Relaxed structures from a DFT study of CH2C adsorbed on Si-terminated C54-TiSi2(111)

They can include metastable forms and reference structures, such as a clean host or a free molecule. Learned potentials proposed many of the starting structures, and made any amorphous part.

A slab (C2H2Si48Ti24), relaxed in rev-vdW-DF2 with the first 30 atoms held:
76
Lattice="11.8869 0 0 -3.2621 11.4608 0 0 0 22.5" pbc="T T F"
Si 0.07 2.651 6
Si 6.014 2.651 6
Si 2.945 6.471 6
Si 8.889 6.471 6
Si -0.123 10.292 6
Si 5.82 10.292 6
Si 3.042 1.896 6.934
Si 8.986 1.896 6.934
Si -0.026 5.716 6.934
Si 5.917 5.716 6.934
Si 2.849 9.536 6.934
Si 8.792 9.536 6.934
Ti 5.072 0.384 7.256
Ti 11.016 0.384 7.256
Ti 2.004 4.204 7.256
Ti 7.947 4.204 7.256
Ti -1.065 8.024 7.256
Ti 4.879 8.024 7.256
Ti -0.968 3.448 8.19
Ti 4.975 3.448 8.19
Ti 1.907 7.269 8.19
Ti 7.85 7.269 8.19
Ti -1.162 11.089 8.19
Ti 4.782 11.089 8.19
Si 1.062 1.936 8.512
Si 7.005 1.936 8.512
Si 3.937 5.757 8.512
Si 9.88 5.757 8.512
Si 0.868 9.577 8.512
Si 6.812 9.577 8.512
Si 0.922 5.041 9.448
Si 4.001 1.207 9.456
Si 9.954 1.204 9.45
Si 6.867 5.014 9.464
Si -2.145 8.84 9.454
Si 3.809 8.85 9.46
Si 8.854 3.437 9.718
Si 2.904 3.458 9.703
Si -0.148 7.275 9.73
Si 5.799 7.266 9.734
Si 2.726 11.087 9.734
Si 8.673 11.086 9.724
Si -0.048 2.714 10.539
Si 2.822 6.524 10.535
Si 8.767 6.521 10.537
Si -0.251 10.346 10.521
Si 5.713 10.332 10.54
Si 5.85 2.688 10.639
Ti 1.98 1.183 11.082
Ti 7.964 1.166 11.099
Ti -1.08 5.004 11.116
Ti 4.858 5.01 11.115
Ti 1.803 8.829 11.124
Ti 7.747 8.817 11.136
Ti 10.893 0.443 11.889
Ti 1.854 4.271 11.87
Ti 7.844 4.264 11.893
Ti -1.208 8.078 11.902
Ti 4.748 8.084 11.9
Ti 4.923 0.441 11.958
Si 9.794 2.734 12.233
Si -2.289 10.403 12.25
Si 3.79 2.773 12.334
Si 6.682 6.544 12.269
Si 0.746 6.564 12.256
Si 3.638 10.391 12.258
Si 0.251 2.574 12.895
Si 3.085 6.417 12.892
Si 9.025 6.423 12.897
Si 0.056 10.182 12.857
Si 5.972 10.24 12.902
Si 6.498 2.528 13.017
C 4.861 1.937 13.632
C 4.512 0.843 14.418
H 3.475 0.723 14.748
H 5.256 0.303 15.011

A slab (C2H2Si48Ti24), relaxed in rev-vdW-DF2 with the first 30 atoms held:
76
Lattice="11.8869 0 0 -3.2621 11.4608 0 0 0 22.5" pbc="T T F"
Si 0.07 2.651 6
Si 6.014 2.651 6
Si 2.945 6.471 6
Si 8.889 6.471 6
Si -0.123 10.292 6
Si 5.82 10.292 6
Si 3.042 1.896 6.934
Si 8.986 1.896 6.934
Si -0.026 5.716 6.934
Si 5.917 5.716 6.934
Si 2.849 9.536 6.934
Si 8.792 9.536 6.934
Ti 5.072 0.384 7.256
Ti 11.016 0.384 7.256
Ti 2.004 4.204 7.256
Ti 7.947 4.204 7.256
Ti -1.065 8.024 7.256
Ti 4.879 8.024 7.256
Ti -0.968 3.448 8.19
Ti 4.975 3.448 8.19
Ti 1.907 7.269 8.19
Ti 7.85 7.269 8.19
Ti -1.162 11.089 8.19
Ti 4.782 11.089 8.19
Si 1.062 1.936 8.512
Si 7.005 1.936 8.512
Si 3.937 5.757 8.512
Si 9.88 5.757 8.512
Si 0.868 9.577 8.512
Si 6.812 9.577 8.512
Si -2.124 8.844 9.448
Si 3.996 1.207 9.46
Si 9.955 1.202 9.456
Si 0.933 5.022 9.459
Si 6.871 5.032 9.456
Si 3.801 8.857 9.452
Si 8.877 3.449 9.745
Si 2.921 3.45 9.724
Si -0.16 7.25 9.717
Si 5.785 7.275 9.736
Si 2.733 11.107 9.734
Si 8.678 11.082 9.734
Si -0.054 2.692 10.529
Si 2.816 6.528 10.532
Si 8.772 6.491 10.538
Si -0.267 10.338 10.534
Si 5.903 2.743 10.615
Si 5.741 10.311 10.634
Ti 1.995 1.186 11.141
Ti 7.943 1.163 11.145
Ti -1.066 4.993 11.135
Ti 4.842 5.038 11.08
Ti 1.756 8.809 11.074
Ti 7.787 8.785 11.093
Ti 4.938 0.428 11.928
Ti 10.855 0.414 11.902
Ti 1.91 4.25 11.904
Ti 7.8 4.251 11.901
Ti -1.193 8.06 11.893
Ti 4.788 8.144 11.919
Si 3.577 10.306 12.141
Si 3.938 2.756 12.221
Si 9.745 2.736 12.307
Si 0.783 6.554 12.25
Si 6.687 6.56 12.26
Si -2.34 10.36 12.282
Si 0.204 2.587 12.875
Si 3.141 6.449 12.883
Si 9.026 6.415 12.894
Si 0.011 10.217 12.892
Si 6.349 2.407 13.004
C 6.886 0.536 13.116
Si 5.627 10.913 13.284
C 7.611 0.317 14.448
H 7.995 1.238 14.917
H 3.828 11.143 15.177

A slab (C2H2Si48Ti24), relaxed in rev-vdW-DF2 with the first 30 atoms held:
76
Lattice="11.8869 0 0 -3.2621 11.4608 0 0 0 22.5" pbc="T T F"
Si 0.07 2.651 6
Si 6.014 2.651 6
Si 2.945 6.471 6
Si 8.889 6.471 6
Si -0.123 10.292 6
Si 5.82 10.292 6
Si 3.042 1.896 6.934
Si 8.986 1.896 6.934
Si -0.026 5.716 6.934
Si 5.917 5.716 6.934
Si 2.849 9.536 6.934
Si 8.792 9.536 6.934
Ti 5.072 0.384 7.256
Ti 11.016 0.384 7.256
Ti 2.004 4.204 7.256
Ti 7.947 4.204 7.256
Ti -1.065 8.024 7.256
Ti 4.879 8.024 7.256
Ti -0.968 3.448 8.19
Ti 4.975 3.448 8.19
Ti 1.907 7.269 8.19
Ti 7.85 7.269 8.19
Ti -1.162 11.089 8.19
Ti 4.782 11.089 8.19
Si 1.062 1.936 8.512
Si 7.005 1.936 8.512
Si 3.937 5.757 8.512
Si 9.88 5.757 8.512
Si 0.868 9.577 8.512
Si 6.812 9.577 8.512
Si 0.931 5.033 9.449
Si 4.001 1.212 9.453
Si 9.955 1.205 9.456
Si 6.887 5.033 9.47
Si -2.135 8.841 9.461
Si 3.795 8.851 9.451
Si 8.865 3.438 9.73
Si -0.138 7.273 9.73
Si 5.811 7.282 9.748
Si 2.723 11.1 9.723
Si 8.669 11.08 9.73
Si 2.939 3.465 9.752
Si -0.062 2.694 10.531
Si 8.777 6.513 10.538
Si 5.706 10.323 10.537
Si -0.252 10.357 10.532
Si 5.898 2.71 10.566
Si 2.81 6.57 10.596
Ti 1.979 1.183 11.112
Ti 7.949 1.162 11.097
Ti -1.067 5.011 11.145
Ti 7.756 8.814 11.144
Ti 1.768 8.861 11.06
Ti 4.85 5 11.251
Ti 10.881 0.427 11.899
Ti 4.967 0.457 11.911
Ti 1.876 4.268 11.915
Ti 7.815 4.269 11.894
Ti -1.145 8.064 11.904
Ti 4.706 8.054 11.899
Si 3.616 10.349 12.242
Si -2.291 10.371 12.247
Si 3.836 2.671 12.271
Si 9.74 2.728 12.268
Si 0.949 6.6 12.283
Si 6.692 6.57 12.302
Si 6.287 2.515 12.921
Si 0.194 2.599 12.891
Si 9.035 6.435 12.892
Si 0.055 10.234 12.886
Si 5.949 10.221 12.894
C 3.689 4.356 13.069
Si 3.285 6.252 13.204
C 3.852 4.885 14.458
H 4.874 4.989 14.848
H 3.123 4.555 15.209
